Relaxed point defects in BaMgSiO4 (P63)

Each is one defect in a periodic cell, named by the atoms that it adds and removes. Nearby atoms may have rearranged, and its site needn't be the most stable one. Unless it was free, the lattice is the bulk crystal's, which may come from another functional.

One Si vacancy (Ba18Mg18O72Si17), relaxed in r2SCAN:
125
Lattice="9.1291 0 -8.7575 -4.5646 7.9061 -8.7575 9.1291 15.8121 -8.7575" pbc="T T T"
Si 10.642 18.63 -22.564
O 13.855 20.388 -22.316
O 11.973 17.812 -22.104
O 10.619 20.134 -21.933
Mg 12.247 21.135 -21.544
Ba 9.053 21.125 -19.875
Ba 13.689 18.442 -19.815
O 8.133 13.059 -19.713
Ba 9.092 15.721 -19.645
O 12.146 16.145 -19.629
O 7.345 17.881 -19.617
Si 7.749 13.109 -18.123
Si 12.184 15.883 -18.025
Si 7.467 18.325 -18.042
O 6.355 13.924 -17.922
O 8.847 19.198 -17.884
O 12.199 14.274 -17.755
O 7.626 11.552 -17.648
O 6.172 19.246 -17.634
O 8.994 13.91 -17.428
O 10.833 16.56 -17.41
O 13.54 16.584 -17.446
Mg 6.018 10.567 -17.222
Mg 15.297 15.816 -17.167
Mg 10.498 18.463 -17.207
Mg 6.065 21.153 -17.234
Mg 10.751 13.178 -17.097
O 7.546 16.969 -17.128
O 4.456 16.087 -16.911
Mg 6.357 15.477 -16.72
Ba 13.807 13.259 -15.562
Ba 9.023 10.605 -15.498
Ba 4.48 18.378 -15.493
Ba 4.598 7.957 -15.367
Ba 4.657 13.258 -15.404
O 5.898 10.618 -15.317
O 15.492 15.437 -15.295
Ba 9.241 15.769 -15.336
O 10.357 18.685 -15.311
O 11.087 13.251 -15.191
O 6.982 14.555 -15.018
Si 6.141 5.363 -13.752
Si 10.672 7.819 -13.764
Si 1.525 7.866 -13.72
Si 6.015 10.584 -13.688
Si 1.595 13.291 -13.746
O 10.608 9.445 -13.595
O 9.108 12.555 -13.569
Si 10.612 13.19 -13.629
O 1.453 9.484 -13.504
O 5.901 17.334 -13.462
O 13.86 9.898 -13.401
O 9.256 7.124 -13.346
O 7.409 9.829 -13.293
Mg 7.374 13.507 -13.337
O 13.802 15.052 -13.329
O 4.7 15.262 -13.263
O 5.969 12.128 -13.176
O 2.849 12.409 -13.187
O 4.742 9.718 -13.14
O 10.571 14.733 -13.068
O 9.299 17.661 -13.118
O 1.48 14.741 -12.996
O 6.189 6.765 -12.896
O 2.79 7.235 -12.904
O 11.944 7.219 -12.936
Mg 12.103 10.373 -12.76
Mg 2.985 10.491 -12.841
O 11.638 12.272 -12.756
Mg 12.131 15.881 -12.838
Mg 2.932 15.99 -12.76
Mg 7.52 18.37 -12.847
Mg 7.689 8.019 -12.652
O 5.698 16.124 -12.665
Ba 9.185 10.819 -11.343
O 7.584 13.737 -11.298
Ba 9.145 5.379 -11.122
Ba 0.034 10.536 -11.083
Ba 4.537 13.242 -11.112
O 7.303 2.436 -10.948
O 3.569 5.199 -10.926
Ba 4.568 7.878 -10.949
O -1.461 8.208 -10.935
O 2.792 10.304 -10.946
Ba 9.222 15.937 -10.925
O 8.195 8.329 -10.774
Si 7.56 13.338 -9.698
O 7.497 11.717 -9.474
Si 3.106 5.224 -9.362
Si 7.556 2.643 -9.344
O 7.478 6.316 -9.29
Si -1.474 7.954 -9.321
Si 3 10.504 -9.342
O 1.701 6.041 -9.213
Si 7.803 7.915 -9.231
O 8.95 3.46 -9.124
O -1.51 6.344 -9.071
O 4.366 11.355 -9.072
O 6.205 14 -9.07
O 8.909 13.965 -9.014
O 2.955 3.666 -8.905
O -2.84 8.655 -8.755
O 6.442 8.736 -8.805
O 1.685 11.296 -8.791
O 7.705 1.143 -8.71
O 6.257 3.422 -8.738
O -0.127 8.628 -8.702
O 3.136 9.002 -8.71
O 4.294 5.996 -8.552
Mg 6.113 10.643 -8.617
Mg 6.117 5.329 -8.404
Mg 1.62 7.817 -8.427
Ba 4.426 2.691 -6.743
Ba -0.044 5.322 -6.732
O 6.175 10.89 -6.681
O -2.857 5.743 -6.585
O 6.465 5.725 -6.554
O 1.803 7.41 -6.566
Ba 4.613 7.925 -6.639
Si 1.436 2.712 -4.947
O 4.743 4.582 -4.864
O 2.822 1.888 -4.686
O -1.722 4.399 -4.627
O 1.536 4.215 -4.328
Mg 3.133 5.3 -4.059
